Relaxed structures from a DFT study of Mn on Se's site in free-standing monolayer 2H-WSe2

They can include metastable forms and reference structures, such as a clean host or a free molecule. Learned potentials proposed many of the starting structures, and made any amorphous part.

A slab (MnSe71W36, net moment 3 μB), relaxed in HSE06:
108
Lattice="19.7233 0 0 -9.8616 17.0809 0 0 0 19" pbc="T T F"
Se 0.001 1.898 7.702
Se 3.309 1.892 7.763
Se 6.577 1.902 7.831
Se 9.861 1.901 7.843
Se 13.146 1.902 7.829
Se 16.415 1.892 7.762
Se 4.935 4.746 7.829
Se 8.219 4.746 7.845
Se 11.504 4.746 7.845
Se 14.789 4.747 7.826
Se -1.649 4.765 7.762
Se 1.65 4.766 7.762
Se -3.293 7.592 7.83
Se 0 7.605 7.816
Se 3.293 7.592 7.831
Se 6.577 7.592 7.846
Se 13.147 7.592 7.845
Se -4.934 10.437 7.843
Se -1.646 10.441 7.833
Se 1.646 10.441 7.834
Se 4.934 10.436 7.843
Se 8.219 10.436 7.845
Se 11.505 10.436 7.845
Se -6.577 13.28 7.831
Se -3.286 13.281 7.834
Se 0 13.285 7.837
Se 3.286 13.281 7.834
Se 6.577 13.28 7.831
Se 9.862 13.28 7.828
Se -8.202 16.116 7.763
Se -4.919 16.125 7.817
Se -1.64 16.132 7.834
Se 1.639 16.132 7.833
Se 4.919 16.125 7.815
Se 8.203 16.115 7.762
Se 9.862 7.591 7.851
W 0.001 0.025 9.375
W 3.273 0.008 9.444
W 16.45 0.008 9.442
W -1.621 2.833 9.375
W 1.621 2.835 9.375
W 0 5.677 9.442
W 6.571 0.002 9.488
W 9.862 0 9.499
W 13.152 0.002 9.486
W 4.912 2.843 9.476
W 8.213 2.846 9.503
W 11.51 2.846 9.502
W 14.812 2.843 9.474
W -3.274 5.679 9.474
W 3.274 5.679 9.476
W 6.571 5.691 9.503
W 9.862 5.692 9.51
W 13.153 5.691 9.501
W -4.928 8.536 9.502
W -1.644 8.537 9.487
W 1.644 8.537 9.487
W 4.928 8.536 9.503
W 8.217 8.541 9.51
W 11.506 8.541 9.51
W -6.576 11.391 9.503
W -3.287 11.387 9.499
W 0 11.385 9.496
W 3.288 11.387 9.499
W 6.577 11.391 9.503
W 9.862 11.391 9.503
W -4.934 14.235 9.488
W -1.645 14.235 9.496
W 1.646 14.235 9.496
W 4.934 14.235 9.487
W -8.224 14.252 9.476
W 8.224 14.252 9.475
Se 3.21 1.89 11.107
Se 13.174 1.898 11.148
Se 16.512 1.89 11.105
Se -1.599 4.682 11.106
Se 1.599 4.683 11.107
Se 4.911 4.734 11.146
Se 14.812 4.733 11.144
Se -3.274 7.57 11.149
Se 0 7.564 11.129
Se 3.275 7.57 11.15
Se 6.587 13.306 11.15
Se 9.862 13.307 11.146
Se -4.954 16.145 11.13
Se 4.954 16.146 11.129
Se -8.25 16.201 11.107
Se 8.249 16.201 11.106
Se 6.55 1.898 11.15
Se 9.862 1.897 11.162
Se 8.212 4.741 11.167
Se 11.512 4.741 11.166
Se 6.568 7.587 11.167
Se 9.862 7.591 11.171
Se 13.155 7.587 11.166
Se -4.929 10.438 11.162
Se -1.642 10.43 11.156
Se 1.643 10.431 11.156
Se 4.93 10.439 11.163
Se 8.218 10.445 11.167
Se 11.505 10.445 11.167
Se -6.586 13.306 11.15
Se -3.293 13.289 11.156
Se 0 13.285 11.156
Se 3.293 13.29 11.156
Se -1.65 16.134 11.156
Se 1.651 16.135 11.156
Mn 0.001 1.898 11.298

A slab (MnSe71W36, net moment 5 μB), relaxed in HSE06:
108
Lattice="19.7233 0 0 -9.8616 17.0809 0 0 0 19" pbc="T T F"
Se -0.005 1.9 7.658
Se 3.302 1.893 7.727
Se 16.403 1.889 7.69
Se -1.654 4.78 7.688
Se 1.653 4.753 7.721
Se -8.205 16.119 7.725
Se 8.215 16.119 7.721
Se 6.575 1.901 7.78
Se 9.859 1.9 7.788
Se 13.139 1.9 7.769
Se 4.934 4.746 7.78
Se 8.217 4.746 7.793
Se 11.5 4.746 7.786
Se 14.784 4.749 7.764
Se -3.294 7.599 7.768
Se 0.003 7.602 7.764
Se 3.294 7.587 7.783
Se 6.576 7.591 7.796
Se 9.859 7.592 7.797
Se 13.144 7.595 7.786
Se -4.934 10.44 7.787
Se -1.643 10.442 7.779
Se 1.649 10.44 7.782
Se 4.935 10.435 7.794
Se 8.219 10.436 7.795
Se 11.504 10.438 7.792
Se -6.576 13.282 7.779
Se -3.284 13.282 7.78
Se 0.003 13.284 7.784
Se 3.289 13.28 7.782
Se 6.581 13.281 7.783
Se 9.862 13.28 7.779
Se -4.919 16.125 7.764
Se -1.639 16.131 7.781
Se 1.641 16.13 7.779
Se 4.924 16.124 7.764
W 0.006 0.035 9.342
W 1.61 2.824 9.344
W -1.65 2.856 9.285
W 3.281 0.002 9.401
W 6.573 0 9.437
W 9.863 -0.001 9.445
W 13.153 0.004 9.431
W 16.461 0.008 9.388
W 4.915 2.844 9.43
W 11.509 2.846 9.445
W 14.806 2.841 9.409
W -3.275 5.686 9.409
W 0.004 5.67 9.387
W 3.275 5.675 9.431
W 13.15 5.693 9.441
W -4.929 8.537 9.444
W -1.645 8.536 9.43
W 1.644 8.536 9.437
W -6.575 11.391 9.449
W -3.286 11.386 9.444
W 0.002 11.384 9.443
W 3.288 11.387 9.449
W -8.223 14.248 9.428
W -4.932 14.235 9.436
W -1.643 14.234 9.443
W 1.648 14.234 9.443
W 4.936 14.236 9.437
W 8.229 14.252 9.43
W 8.214 2.845 9.45
W 6.571 5.691 9.453
W 9.861 5.692 9.455
W 4.928 8.535 9.454
W 8.217 8.541 9.459
W 11.506 8.541 9.455
W 6.578 11.392 9.454
W 9.862 11.391 9.452
Se 16.514 1.902 11.039
Se -1.608 4.679 11.04
Se 3.222 1.884 11.068
Se 6.554 1.896 11.1
Se 9.864 1.896 11.107
Se 13.175 1.9 11.091
Se 1.597 4.684 11.063
Se 4.914 4.733 11.1
Se 8.214 4.74 11.114
Se 11.513 4.741 11.109
Se 14.812 4.734 11.079
Se -3.277 7.569 11.091
Se -0.003 7.56 11.073
Se 3.274 7.57 11.101
Se 6.57 7.587 11.117
Se 9.863 7.59 11.118
Se 13.156 7.586 11.109
Se -4.928 10.437 11.106
Se -1.642 10.428 11.101
Se 1.642 10.43 11.105
Se 4.93 10.438 11.113
Se 8.22 10.444 11.117
Se 11.507 10.443 11.114
Se -6.582 13.303 11.099
Se -3.29 13.287 11.103
Se 0.002 13.284 11.104
Se 3.294 13.291 11.105
Se 6.586 13.307 11.101
Se 9.864 13.304 11.099
Se -4.946 16.14 11.084
Se -1.647 16.133 11.103
Se 1.654 16.135 11.101
Se -8.238 16.192 11.068
Se 4.958 16.151 11.074
Se 8.249 16.202 11.063
Mn 0.129 1.815 11.342

A slab (MnSe71W36, charge +2, net moment 3 μB), relaxed in HSE06:
108
Lattice="19.7233 0 0 -9.8616 17.0809 0 0 0 19" pbc="T T F"
Se 0.016 1.891 7.617
Se 3.302 1.899 7.704
Se 16.456 1.919 7.731
Se -1.651 4.712 7.734
Se 1.655 4.78 7.681
Se -8.223 16.124 7.714
Se 4.922 16.13 7.749
Se 8.199 16.105 7.687
Se 6.573 1.91 7.774
Se 9.868 1.903 7.786
Se 13.158 1.905 7.777
Se 4.944 4.747 7.76
Se 8.226 4.743 7.782
Se 11.514 4.747 7.791
Se 14.802 4.74 7.78
Se -3.291 7.579 7.781
Se -0.004 7.599 7.753
Se 3.293 7.597 7.756
Se 6.582 7.594 7.775
Se 9.873 7.587 7.788
Se 13.152 7.583 7.792
Se -4.933 10.432 7.79
Se -1.655 10.437 7.775
Se 1.639 10.444 7.766
Se 4.935 10.437 7.769
Se 8.221 10.431 7.777
Se 11.509 10.434 7.786
Se -6.588 13.281 7.779
Se -3.297 13.287 7.779
Se -0.006 13.288 7.775
Se 3.28 13.283 7.765
Se 6.572 13.277 7.758
Se 9.867 13.276 7.765
Se -4.933 16.132 7.768
Se -1.65 16.135 7.777
Se 1.637 16.14 7.773
W 19.675 0.036 9.308
W 1.608 2.87 9.296
W 3.253 0.019 9.391
W 6.564 0.013 9.435
W 9.856 0.001 9.442
W 13.158 0 9.43
W 16.464 0.006 9.381
W -1.544 2.78 9.353
W 8.216 2.847 9.446
W 11.518 2.849 9.45
W 14.823 2.841 9.434
W 4.904 2.853 9.418
W -3.266 5.668 9.435
W 0.008 5.663 9.382
W 3.281 5.684 9.407
W 6.577 5.697 9.437
W -1.641 8.53 9.432
W 1.646 8.537 9.42
W 4.927 8.537 9.432
W 8.223 8.536 9.445
W -3.29 11.391 9.446
W -0.008 11.384 9.434
W 3.289 11.384 9.43
W 6.576 11.392 9.433
W 9.859 11.387 9.441
W -4.948 14.238 9.438
W -1.651 14.235 9.44
W 1.643 14.24 9.433
W 4.932 14.235 9.419
W 8.221 14.242 9.411
W 11.486 14.257 9.425
W 9.863 5.69 9.453
W 13.165 5.683 9.455
W 11.511 8.541 9.455
W 14.795 8.529 9.453
W 13.145 11.388 9.451
Se 1.611 4.703 11.044
Se 8.232 16.18 11.047
Se 3.199 1.905 11.059
Se 6.547 1.908 11.095
Se 9.866 1.897 11.108
Se 13.177 1.89 11.101
Se 16.535 1.876 11.054
Se -1.577 4.66 11.054
Se 4.918 4.747 11.084
Se 8.212 4.743 11.11
Se 11.513 4.742 11.116
Se 14.821 4.728 11.109
Se -3.268 7.568 11.103
Se 0.008 7.559 11.07
Se 3.278 7.575 11.084
Se 6.569 7.594 11.102
Se 9.864 7.59 11.115
Se 13.155 7.583 11.118
Se -4.928 10.436 11.111
Se -1.643 10.428 11.101
Se 1.642 10.432 11.09
Se 4.931 10.438 11.095
Se 8.213 10.44 11.104
Se 11.501 10.444 11.114
Se -6.597 13.305 11.1
Se -3.299 13.295 11.105
Se 0.001 13.285 11.097
Se 3.291 13.287 11.089
Se 6.579 13.301 11.085
Se 9.852 13.298 11.09
Se -1.657 16.136 11.102
Se 1.65 16.136 11.098
Se 4.96 16.141 11.069
Se -8.274 16.214 11.062
Se -4.964 16.153 11.078
Mn 0.378 1.722 11.383

A slab (MnSe71W36, charge -1, net moment 4 μB), relaxed in r2SCAN+rVV10:
108
Lattice="19.7951 0 0 -9.8975 17.143 0 0 0 19" pbc="T T F"
Se -0.001 1.891 7.753
Se 3.297 1.897 7.819
Se 16.498 1.9 7.819
Se -1.65 4.806 7.793
Se 1.648 4.801 7.796
Se 0.001 7.654 7.846
Se -8.214 16.152 7.786
Se 8.22 16.156 7.789
Se 6.591 1.909 7.88
Se 9.898 1.908 7.894
Se 13.204 1.909 7.879
Se 4.943 4.757 7.875
Se 8.245 4.757 7.895
Se 11.549 4.758 7.894
Se 14.85 4.759 7.872
Se -3.302 7.627 7.868
Se 3.302 7.625 7.87
Se 6.596 7.612 7.888
Se 9.897 7.61 7.894
Se 13.198 7.613 7.887
Se -4.947 10.473 7.881
Se -1.65 10.49 7.872
Se 1.652 10.49 7.872
Se 4.949 10.473 7.882
Se 8.246 10.464 7.882
Se 11.55 10.464 7.882
Se -6.591 13.318 7.863
Se -3.293 13.333 7.874
Se 0.001 13.342 7.88
Se 3.296 13.334 7.875
Se 6.594 13.319 7.864
Se 9.899 13.314 7.855
Se -4.936 16.184 7.856
Se -1.645 16.196 7.881
Se 1.648 16.196 7.881
Se 4.94 16.186 7.857
W -1.591 2.893 9.427
W 1.589 2.883 9.43
W 9.906 17.112 9.394
W 6.592 -0.001 9.538
W 13.205 0 9.537
W 4.916 2.849 9.526
W 14.879 2.851 9.523
W -3.277 5.711 9.516
W -0.003 5.73 9.482
W 3.276 5.708 9.518
W 13.207 5.709 9.549
W -4.943 8.569 9.546
W -1.648 8.581 9.527
W 1.649 8.58 9.528
W 4.943 8.568 9.547
W -6.597 11.427 9.543
W -3.298 11.432 9.542
W 0.001 11.435 9.54
W 3.3 11.433 9.543
W 6.599 11.428 9.543
W 9.898 11.422 9.537
W -8.246 14.289 9.503
W -4.949 14.285 9.529
W -1.65 14.29 9.544
W 1.653 14.29 9.544
W 4.952 14.286 9.529
W 8.25 14.291 9.503
W -6.62 17.127 9.485
W 6.624 17.133 9.485
W 9.899 0 9.551
W 8.238 2.852 9.556
W 11.557 2.853 9.555
W 6.587 5.708 9.55
W 9.897 5.707 9.56
W 8.245 8.565 9.554
W 11.55 8.566 9.553
Se 3.185 1.895 11.146
Se 16.611 1.902 11.144
Se -8.291 16.241 11.148
Se 8.298 16.244 11.144
Mn -0.003 1.872 11.247
Se 6.561 1.902 11.204
Se 9.898 1.903 11.217
Se 13.235 1.903 11.203
Se -1.591 4.724 11.163
Se 1.588 4.721 11.162
Se 4.913 4.749 11.194
Se 8.236 4.756 11.219
Se 11.559 4.757 11.218
Se 14.881 4.75 11.192
Se -3.282 7.605 11.195
Se 0 7.612 11.177
Se 3.282 7.604 11.196
Se 6.588 7.613 11.215
Se 9.898 7.616 11.219
Se 13.208 7.613 11.214
Se -4.946 10.478 11.208
Se -1.648 10.477 11.202
Se 1.649 10.477 11.203
Se 4.947 10.478 11.208
Se 8.249 10.48 11.209
Se 11.548 10.479 11.209
Se -3.306 13.34 11.204
Se 0.001 13.337 11.207
Se 3.309 13.341 11.204
Se 9.899 13.348 11.176
Se -6.61 13.35 11.191
Se 6.613 13.352 11.191
Se -4.979 16.2 11.178
Se -1.658 16.194 11.21
Se 1.661 16.194 11.21
Se 4.982 16.202 11.178

A slab (MnSe71W36, charge -1, net moment 6 μB), relaxed in r2SCAN+rVV10:
108
Lattice="19.7951 0 0 -9.8975 17.143 0 0 0 19" pbc="T T F"
Se 0.007 1.896 7.705
Se 16.489 1.893 7.75
Se -1.647 4.787 7.737
Se 1.661 4.813 7.723
Se 8.209 16.152 7.726
Se 3.304 1.903 7.763
Se 6.598 1.908 7.812
Se 9.898 1.908 7.827
Se 13.199 1.906 7.811
Se 4.955 4.765 7.805
Se 8.252 4.76 7.827
Se 11.552 4.759 7.829
Se 14.854 4.757 7.812
Se -3.301 7.62 7.808
Se -0.001 7.646 7.786
Se 3.307 7.631 7.802
Se 6.603 7.618 7.821
Se 9.902 7.614 7.83
Se 13.201 7.614 7.826
Se -4.95 10.474 7.823
Se -1.655 10.487 7.811
Se 1.648 10.489 7.806
Se 4.949 10.476 7.816
Se 8.248 10.468 7.819
Se 11.551 10.469 7.824
Se -6.598 13.327 7.809
Se -3.301 13.336 7.816
Se -0.005 13.339 7.816
Se 3.291 13.332 7.808
Se 6.592 13.319 7.802
Se 9.898 13.319 7.8
Se -8.233 16.172 7.752
Se -4.947 16.191 7.802
Se -1.652 16.194 7.818
Se 1.641 16.193 7.815
Se 4.931 16.182 7.791
W 3.277 0.004 9.438
W -1.609 2.861 9.355
W 1.614 2.919 9.36
W 0.021 5.715 9.418
W 8.244 14.292 9.448
W 6.617 17.122 9.424
W 9.853 17.121 9.357
W 6.591 0.004 9.476
W 9.895 0 9.486
W 13.197 -0.001 9.471
W 14.872 2.843 9.459
W 4.931 2.856 9.457
W 8.241 2.854 9.489
W 11.557 2.853 9.489
W -3.272 5.702 9.457
W 3.285 5.714 9.45
W 6.596 5.714 9.482
W 9.902 5.709 9.494
W 13.21 5.707 9.486
W -4.941 8.566 9.486
W -1.649 8.577 9.466
W 1.65 8.581 9.462
W 4.948 8.572 9.48
W 8.248 8.569 9.489
W 11.553 8.567 9.492
W -6.599 11.431 9.485
W -3.3 11.433 9.482
W -0.002 11.432 9.476
W 3.296 11.432 9.476
W 6.597 11.427 9.479
W 9.897 11.425 9.479
W -8.253 14.293 9.452
W -4.954 14.29 9.473
W -1.655 14.29 9.482
W 1.647 14.288 9.478
W 4.944 14.283 9.464
Se 3.199 1.919 11.091
Se 6.567 1.906 11.14
Se 13.229 1.9 11.139
Se 16.599 1.89 11.083
Se -1.584 4.702 11.09
Se 1.61 4.734 11.108
Se 14.882 4.743 11.128
Se 4.925 4.755 11.124
Se -3.279 7.598 11.134
Se 0.003 7.603 11.109
Se 3.286 7.608 11.128
Se 6.592 7.616 11.149
Se -4.946 10.476 11.148
Se -1.648 10.474 11.14
Se 1.647 10.474 11.138
Se 4.945 10.478 11.143
Se 8.247 10.48 11.148
Se 11.547 10.48 11.149
Se -3.308 13.341 11.144
Se -0.002 13.335 11.143
Se 3.302 13.338 11.139
Se 6.604 13.348 11.128
Se 9.893 13.349 11.121
Se -6.613 13.354 11.136
Se -4.979 16.206 11.122
Se -1.661 16.195 11.146
Se 1.655 16.192 11.143
Se 4.969 16.198 11.113
Se 8.265 16.232 11.106
Se -8.3 16.25 11.098
Se 9.898 1.903 11.151
Se 8.241 4.759 11.152
Se 11.561 4.756 11.154
Se 9.9 7.617 11.156
Se 13.209 7.611 11.153
Mn 0.158 1.752 11.295

A slab (MnSe71W36, charge -1, net moment 4 μB), relaxed in HSE06:
108
Lattice="19.7233 0 0 -9.8616 17.0809 0 0 0 19" pbc="T T F"
Se -0.003 1.885 7.732
Se -8.182 16.091 7.749
Se 3.282 1.891 7.786
Se 6.565 1.902 7.837
Se 9.861 1.902 7.848
Se 13.156 1.903 7.835
Se 16.439 1.895 7.784
Se 4.924 4.739 7.834
Se 8.214 4.74 7.849
Se 11.506 4.741 7.847
Se 14.795 4.743 7.829
Se -1.647 4.791 7.756
Se 1.641 4.78 7.763
Se -3.291 7.6 7.823
Se 0 7.626 7.803
Se 3.289 7.594 7.827
Se 6.571 7.584 7.843
Se 9.86 7.582 7.847
Se 13.149 7.586 7.839
Se -4.93 10.436 7.833
Se 4.931 10.434 7.836
Se 8.215 10.426 7.836
Se 11.507 10.426 7.834
Se -1.644 10.452 7.824
Se 1.647 10.451 7.826
Se -6.567 13.27 7.818
Se -3.282 13.287 7.827
Se 0.002 13.294 7.832
Se 3.286 13.288 7.829
Se 6.571 13.272 7.82
Se 9.862 13.266 7.813
Se -4.92 16.128 7.815
Se -1.64 16.138 7.836
Se 1.644 16.139 7.836
Se 4.927 16.131 7.817
Se 8.191 16.098 7.755
W -1.593 2.894 9.389
W 1.585 2.873 9.397
W -0.006 5.714 9.441
W 9.877 17.04 9.36
W -6.596 17.063 9.445
W 6.6 17.073 9.446
W 6.569 0 9.491
W 9.863 0.001 9.502
W 13.157 0.002 9.49
W 4.9 2.839 9.483
W 8.208 2.843 9.507
W 11.514 2.844 9.506
W 14.82 2.843 9.479
W -3.27 5.694 9.471
W 3.265 5.688 9.477
W 6.563 5.687 9.503
W 9.86 5.687 9.509
W 13.157 5.69 9.499
W -4.927 8.539 9.495
W 4.925 8.537 9.498
W 8.214 8.534 9.503
W 11.507 8.535 9.502
W -1.643 8.552 9.478
W 1.642 8.55 9.481
W -6.573 11.385 9.492
W -3.286 11.392 9.49
W 0.001 11.394 9.489
W 3.288 11.392 9.493
W 6.574 11.386 9.494
W 9.862 11.379 9.488
W -8.215 14.232 9.459
W -4.931 14.232 9.48
W -1.644 14.238 9.493
W 1.647 14.239 9.494
W 4.935 14.235 9.482
W 8.22 14.235 9.46
Se 3.183 1.886 11.104
Se 16.54 1.899 11.1
Se -1.593 4.721 11.12
Se 1.582 4.713 11.118
Se 4.899 4.733 11.147
Se 14.821 4.737 11.142
Se -3.273 7.582 11.143
Se -0.001 7.59 11.127
Se 3.27 7.58 11.146
Se -1.642 10.441 11.148
Se 1.643 10.441 11.15
Se -6.584 13.297 11.14
Se 6.588 13.3 11.141
Se 9.863 13.295 11.127
Se -4.957 16.138 11.129
Se 4.962 16.143 11.129
Se -8.253 16.168 11.107
Se 8.265 16.174 11.102
Se 6.541 1.894 11.154
Se 9.862 1.896 11.164
Se 13.183 1.897 11.153
Se 8.207 4.739 11.167
Se 11.515 4.741 11.165
Se 6.564 7.586 11.162
Se 9.861 7.589 11.165
Se 13.158 7.588 11.16
Se -4.928 10.44 11.153
Se 4.929 10.44 11.155
Se 8.218 10.44 11.156
Se 11.506 10.44 11.155
Se -3.293 13.291 11.15
Se 0.001 13.289 11.152
Se 3.296 13.292 11.151
Se -1.651 16.134 11.157
Se 1.654 16.136 11.157
Mn -0.008 1.858 11.268

A slab (MnSe71W36, charge -1, net moment 6 μB), relaxed in HSE06:
108
Lattice="19.7233 0 0 -9.8616 17.0809 0 0 0 19" pbc="T T F"
Se 0.006 1.889 7.695
Se 3.292 1.896 7.74
Se 16.429 1.884 7.725
Se -1.639 4.773 7.711
Se 1.657 4.795 7.703
Se -8.203 16.112 7.729
Se 8.182 16.092 7.707
Se 6.574 1.901 7.783
Se 9.863 1.9 7.797
Se 13.152 1.898 7.782
Se 4.937 4.748 7.778
Se 8.223 4.742 7.796
Se 11.511 4.741 7.797
Se 14.801 4.739 7.783
Se -3.288 7.593 7.778
Se 0.001 7.618 7.759
Se 3.296 7.603 7.774
Se 6.579 7.59 7.79
Se 9.867 7.585 7.799
Se 13.154 7.586 7.795
Se -4.931 10.436 7.792
Se -1.648 10.449 7.781
Se 4.931 10.437 7.786
Se 8.219 10.429 7.789
Se 11.509 10.43 7.792
Se 1.643 10.45 7.777
Se -6.574 13.278 7.779
Se -3.289 13.288 7.785
Se -0.005 13.291 7.786
Se 3.28 13.283 7.779
Se 6.568 13.27 7.774
Se 9.862 13.27 7.773
Se -4.933 16.134 7.777
Se -1.646 16.135 7.788
Se 1.636 16.134 7.785
Se 4.916 16.123 7.765
W -1.612 2.857 9.329
W 1.614 2.911 9.339
W 9.819 17.051 9.337
W 3.263 0.004 9.411
W 6.568 0.003 9.443
W 13.149 -0.001 9.439
W 4.917 2.846 9.426
W 14.816 2.833 9.428
W -3.262 5.685 9.425
W 0.022 5.699 9.391
W 3.277 5.696 9.421
W 6.574 5.693 9.449
W -1.643 8.546 9.433
W 4.931 8.541 9.447
W 1.645 8.55 9.43
W -3.287 11.391 9.448
W -0.001 11.391 9.443
W 3.285 11.39 9.444
W 6.574 11.384 9.446
W 9.862 11.381 9.446
W -4.936 14.236 9.441
W -1.648 14.238 9.448
W 1.642 14.235 9.445
W 4.927 14.23 9.433
W 8.213 14.234 9.419
W 11.501 14.237 9.422
W 6.592 17.057 9.398
W 9.859 -0.001 9.452
W 8.213 2.844 9.455
W 11.515 2.842 9.455
W 9.867 5.688 9.459
W 13.161 5.687 9.452
W -4.924 8.536 9.451
W 8.219 8.537 9.455
W 11.511 8.535 9.457
W -6.574 11.388 9.451
Se 3.201 1.914 11.06
Se 6.547 1.9 11.104
Se 9.863 1.896 11.113
Se 13.179 1.893 11.103
Se 16.529 1.882 11.052
Se -1.581 4.695 11.058
Se 1.609 4.725 11.077
Se 4.912 4.74 11.09
Se 8.213 4.741 11.115
Se 11.518 4.738 11.116
Se 14.826 4.728 11.092
Se -3.268 7.574 11.098
Se 0.004 7.58 11.075
Se 3.277 7.584 11.094
Se 6.569 7.589 11.112
Se 9.865 7.588 11.117
Se 13.161 7.584 11.114
Se -4.928 10.438 11.11
Se -1.642 10.437 11.103
Se 1.642 10.437 11.102
Se 4.928 10.439 11.106
Se 8.218 10.44 11.111
Se 11.506 10.44 11.112
Se -6.587 13.301 11.1
Se -3.295 13.291 11.107
Se -0.002 13.287 11.106
Se 3.289 13.288 11.103
Se 6.578 13.295 11.095
Se 9.858 13.295 11.087
Se -4.959 16.146 11.087
Se -1.653 16.135 11.109
Se 1.648 16.133 11.107
Se 4.949 16.136 11.08
Se -8.265 16.177 11.066
Se 8.23 16.161 11.076
Mn 0.117 1.774 11.305

A slab (MnSe71W36, charge -2, net moment 3 μB), relaxed in r2SCAN+rVV10:
108
Lattice="19.7951 0 0 -9.8975 17.143 0 0 0 19" pbc="T T F"
Se -0.016 1.896 7.759
Se 3.306 1.885 7.828
Se 16.471 1.901 7.812
Se -1.665 4.823 7.788
Se 1.638 4.769 7.83
Se -8.201 16.148 7.791
Se 8.241 16.178 7.82
Se 6.592 1.906 7.895
Se 9.892 1.907 7.91
Se 13.19 1.909 7.885
Se 4.933 4.753 7.899
Se 8.237 4.76 7.916
Se 11.535 4.762 7.904
Se 14.832 4.769 7.871
Se -3.309 7.636 7.875
Se 0.001 7.645 7.868
Se 3.297 7.611 7.897
Se 6.591 7.612 7.917
Se 9.887 7.615 7.914
Se 13.188 7.621 7.901
Se -4.95 10.476 7.894
Se -1.646 10.488 7.891
Se 1.657 10.482 7.896
Se 4.95 10.47 7.913
Se 8.242 10.468 7.908
Se 11.544 10.471 7.904
Se -6.589 13.316 7.877
Se -3.286 13.329 7.891
Se 0.008 13.336 7.899
Se 3.304 13.33 7.901
Se 6.603 13.328 7.892
Se 9.897 13.322 7.881
Se -4.922 16.174 7.866
Se -1.639 16.19 7.894
Se 1.652 16.193 7.899
Se 4.945 16.187 7.874
W -1.639 2.91 9.405
W -9.832 17.138 9.414
W 13.21 0.004 9.547
W 16.516 0.015 9.496
W 1.592 2.814 9.453
W 4.915 2.837 9.542
W 14.862 2.858 9.519
W -3.289 5.717 9.513
W -0.026 5.711 9.493
W 3.265 5.692 9.543
W -1.654 8.575 9.539
W -8.236 14.297 9.52
W -4.947 14.277 9.541
W 8.258 14.306 9.527
W -6.605 17.116 9.494
W -3.296 17.139 9.549
W 8.233 2.851 9.57
W 11.553 2.858 9.563
W 6.577 5.702 9.572
W 9.892 5.712 9.575
W 13.194 5.711 9.554
W -4.947 8.574 9.555
W 1.647 8.572 9.551
W 4.936 8.561 9.573
W 8.242 8.57 9.577
W 11.541 8.569 9.569
W -6.594 11.43 9.557
W -3.3 11.427 9.555
W 0.007 11.43 9.558
W 3.299 11.428 9.567
W 6.603 11.433 9.569
W 9.893 11.427 9.559
W -1.643 14.289 9.558
W 1.656 14.288 9.562
W 4.958 14.296 9.551
W 0.001 17.14 9.564
Se 16.592 1.924 11.144
Se 8.316 16.277 11.147
Mn -0.057 1.882 11.241
Se 3.2 1.868 11.166
Se 6.564 1.896 11.216
Se 9.897 1.903 11.224
Se 13.232 1.909 11.206
Se -1.62 4.717 11.163
Se 1.57 4.684 11.165
Se 4.905 4.735 11.212
Se 8.233 4.754 11.232
Se 11.554 4.759 11.227
Se 14.869 4.756 11.188
Se -3.29 7.602 11.201
Se -0.009 7.596 11.186
Se 3.273 7.59 11.218
Se 6.585 7.609 11.234
Se 9.894 7.617 11.236
Se 13.203 7.614 11.219
Se -4.947 10.475 11.22
Se -1.648 10.47 11.212
Se 1.648 10.47 11.223
Se 4.947 10.476 11.229
Se 8.249 10.483 11.232
Se 11.548 10.484 11.222
Se -6.605 13.349 11.205
Se -3.3 13.336 11.213
Se 0.004 13.335 11.221
Se 3.313 13.342 11.221
Se 6.62 13.364 11.211
Se 9.906 13.358 11.193
Se -8.262 16.241 11.17
Se -4.966 16.191 11.188
Se -1.653 16.191 11.222
Se 1.667 16.198 11.219
Se 4.988 16.215 11.19
